Relaxed structures from a DFT study of the reaction C2H5* → H* + C2H4(g) (β-hydride elimination; the group's β H atom goes to a surface P atom that is bonded to its site) at the two atoms of one dimer (Ga-C2H5 and bare P) on otherwise clean GaP(001)-2×4 with mixed dimers

They can include metastable forms and reference structures, such as a clean host or a free molecule. Learned potentials proposed many of the starting structures, and made any amorphous part.

A slab (C2Ga50H29P50, net moment 1 μB), relaxed in r2SCAN+rVV10 with the first 56 atoms held:
131
Lattice="15.3776 0 0 0 15.3776 0 0 0 25" pbc="T T F"
H 0.835 0 6
H 3.01 0 6
H 6.854 0 6
H 8.524 0 6
H 10.698 0 6
H 14.543 0 6
H 3.01 3.844 6
H 4.679 3.844 6
H 6.854 3.844 6
H 10.698 3.844 6
H 12.368 3.844 6
H 14.543 3.844 6
H 0.835 7.689 6
H 3.01 7.689 6
H 6.854 7.689 6
H 8.524 7.689 6
H 10.698 7.689 6
H 14.543 7.689 6
H 3.01 11.533 6
H 4.679 11.533 6
H 6.854 11.533 6
H 10.698 11.533 6
H 12.368 11.533 6
H 14.543 11.533 6
P 1.922 0 6.929
P 5.767 0 6.929
P 9.611 0 6.929
P 13.455 0 6.929
P 1.922 3.844 6.929
P 5.767 3.844 6.929
P 9.611 3.844 6.929
P 13.455 3.844 6.929
P 1.922 7.689 6.929
P 5.767 7.689 6.929
P 9.611 7.689 6.929
P 13.455 7.689 6.929
P 1.922 11.533 6.929
P 5.767 11.533 6.929
P 9.611 11.533 6.929
P 13.455 11.533 6.929
Ga 1.922 1.922 8.288
Ga 5.767 1.922 8.288
Ga 9.611 1.922 8.288
Ga 13.455 1.922 8.288
Ga 1.922 5.767 8.288
Ga 5.767 5.767 8.288
Ga 9.611 5.767 8.288
Ga 13.455 5.767 8.288
Ga 1.922 9.611 8.288
Ga 5.767 9.611 8.288
Ga 9.611 9.611 8.288
Ga 13.455 9.611 8.288
Ga 1.922 13.455 8.288
Ga 5.767 13.455 8.288
Ga 9.611 13.455 8.288
Ga 13.455 13.455 8.288
P 3.849 1.913 9.616
P 11.561 1.912 9.616
P 7.705 1.975 9.623
P 7.705 5.724 9.602
P 3.852 5.77 9.626
P 11.559 5.773 9.625
P 3.85 9.593 9.622
P 11.561 9.593 9.621
P 7.705 9.659 9.628
P 7.704 13.412 9.599
P 3.849 13.466 9.622
P 11.562 13.47 9.623
P 0.02 1.958 9.73
P 0.021 5.733 9.742
P 0.021 9.64 9.73
P 0.02 13.426 9.739
Ga 3.902 0.008 10.948
Ga 7.735 7.678 10.897
Ga 7.734 15.37 10.883
Ga 11.657 0.01 10.954
Ga 3.908 3.833 10.996
Ga 11.532 3.834 10.989
Ga 7.764 3.865 11.026
Ga 3.913 7.684 10.96
Ga 11.648 7.685 10.962
Ga 3.912 11.527 10.977
Ga 11.527 11.529 10.972
Ga 7.765 11.555 11.018
Ga 0.041 0.009 11.12
Ga 0.041 7.694 11.125
Ga 0.079 3.837 11.207
Ga 0.08 11.526 11.185
P 5.845 7.611 12.241
P 9.672 7.619 12.195
P 5.834 15.337 12.221
P 9.678 15.342 12.182
P 5.853 3.881 12.364
P 9.632 3.886 12.398
P 5.852 11.583 12.353
P 9.632 11.584 12.39
P 2.057 0.038 12.505
P 13.391 3.827 12.529
P 2.061 7.68 12.511
P 13.398 11.514 12.517
P 13.456 0.038 12.552
P 2.09 3.826 12.579
P 13.451 7.681 12.557
P 2.083 11.516 12.568
Ga 3.117 13.498 13.403
Ga 12.382 13.487 13.403
Ga 3.249 1.907 13.53
Ga 12.247 1.919 13.531
Ga 3.193 5.774 13.465
Ga 12.301 5.764 13.464
Ga 3.189 9.565 13.466
Ga 12.305 9.574 13.467
Ga 9.564 1.848 13.6
Ga 5.93 1.861 13.605
Ga 9.686 9.539 13.561
Ga 5.806 9.557 13.564
Ga 9.733 5.838 13.839
Ga 5.623 13.514 13.798
Ga 9.875 13.538 13.79
Ga 5.757 5.807 13.852
Ga 7.747 14.489 14.716
P 7.743 8.923 14.817
P 7.749 1.45 15.101
Ga 7.74 6.46 15.27
C 7.859 6.211 17.232
H 7.833 5.132 17.411
H 10.021 6.431 17.356
H 6.959 6.632 17.688
H 9.135 7.916 17.676
C 9.119 6.834 17.825
H 9.2 6.65 18.901

A slab (Ga50H25P50, net moment 1 μB), relaxed in r2SCAN+rVV10 with the first 56 atoms held:
125
Lattice="15.3776 0 0 0 15.3776 0 0 0 25" pbc="T T F"
H 0.835 0 6
H 3.01 0 6
H 6.854 0 6
H 8.524 0 6
H 10.698 0 6
H 14.543 0 6
H 3.01 3.844 6
H 4.679 3.844 6
H 6.854 3.844 6
H 10.698 3.844 6
H 12.368 3.844 6
H 14.543 3.844 6
H 0.835 7.689 6
H 3.01 7.689 6
H 6.854 7.689 6
H 8.524 7.689 6
H 10.698 7.689 6
H 14.543 7.689 6
H 3.01 11.533 6
H 4.679 11.533 6
H 6.854 11.533 6
H 10.698 11.533 6
H 12.368 11.533 6
H 14.543 11.533 6
P 1.922 0 6.929
P 5.767 0 6.929
P 9.611 0 6.929
P 13.455 0 6.929
P 1.922 3.844 6.929
P 5.767 3.844 6.929
P 9.611 3.844 6.929
P 13.455 3.844 6.929
P 1.922 7.689 6.929
P 5.767 7.689 6.929
P 9.611 7.689 6.929
P 13.455 7.689 6.929
P 1.922 11.533 6.929
P 5.767 11.533 6.929
P 9.611 11.533 6.929
P 13.455 11.533 6.929
Ga 1.922 1.922 8.288
Ga 5.767 1.922 8.288
Ga 9.611 1.922 8.288
Ga 13.455 1.922 8.288
Ga 1.922 5.767 8.288
Ga 5.767 5.767 8.288
Ga 9.611 5.767 8.288
Ga 13.455 5.767 8.288
Ga 1.922 9.611 8.288
Ga 5.767 9.611 8.288
Ga 9.611 9.611 8.288
Ga 13.455 9.611 8.288
Ga 1.922 13.455 8.288
Ga 5.767 13.455 8.288
Ga 9.611 13.455 8.288
Ga 13.455 13.455 8.288
P 3.849 1.913 9.615
P 11.562 1.912 9.614
P 7.705 1.973 9.623
P 7.705 5.728 9.606
P 3.852 5.776 9.63
P 11.56 5.778 9.63
P 3.849 9.595 9.619
P 11.562 9.593 9.62
P 7.706 9.654 9.631
P 7.705 13.404 9.603
P 3.848 13.466 9.621
P 11.563 13.47 9.622
P 0.021 1.957 9.73
P 0.021 5.731 9.739
P 0.021 9.639 9.73
P 0.021 13.428 9.735
Ga 3.904 0.007 10.946
Ga 7.735 7.678 10.911
Ga 7.734 15.367 10.882
Ga 11.657 0.009 10.952
Ga 3.908 3.833 10.992
Ga 11.534 3.834 10.986
Ga 7.765 3.866 11.022
Ga 3.919 7.691 10.966
Ga 11.642 7.691 10.971
Ga 3.914 11.528 10.977
Ga 7.764 11.545 11.028
Ga 11.525 11.529 10.971
Ga 0.042 0.009 11.119
Ga 0.042 7.688 11.12
Ga 0.081 3.838 11.203
Ga 0.081 11.53 11.177
P 9.672 7.644 12.216
P 5.834 15.334 12.222
P 9.679 15.337 12.181
P 5.841 7.641 12.257
P 5.854 3.869 12.361
P 9.633 3.871 12.396
P 5.848 11.569 12.36
P 9.637 11.571 12.395
P 2.058 0.038 12.504
P 13.394 3.823 12.527
P 2.052 7.683 12.51
P 13.407 11.522 12.509
P 13.457 0.037 12.551
P 2.089 3.824 12.578
P 13.462 7.681 12.557
P 2.076 11.522 12.562
Ga 3.118 13.498 13.403
Ga 12.382 13.486 13.403
Ga 3.253 1.904 13.528
Ga 12.245 1.914 13.529
Ga 3.168 5.776 13.451
Ga 12.33 5.764 13.451
Ga 3.169 9.574 13.453
Ga 12.33 9.584 13.452
Ga 9.564 1.837 13.605
Ga 5.931 1.853 13.61
Ga 9.747 9.542 13.604
Ga 5.751 9.558 13.609
Ga 5.714 5.803 13.812
Ga 9.782 5.826 13.806
Ga 5.625 13.506 13.792
Ga 9.873 13.529 13.784
Ga 7.747 14.48 14.716
P 7.749 8.946 14.869
P 7.75 1.439 15.105
Ga 7.748 6.478 15.155
H 7.763 9.599 16.124
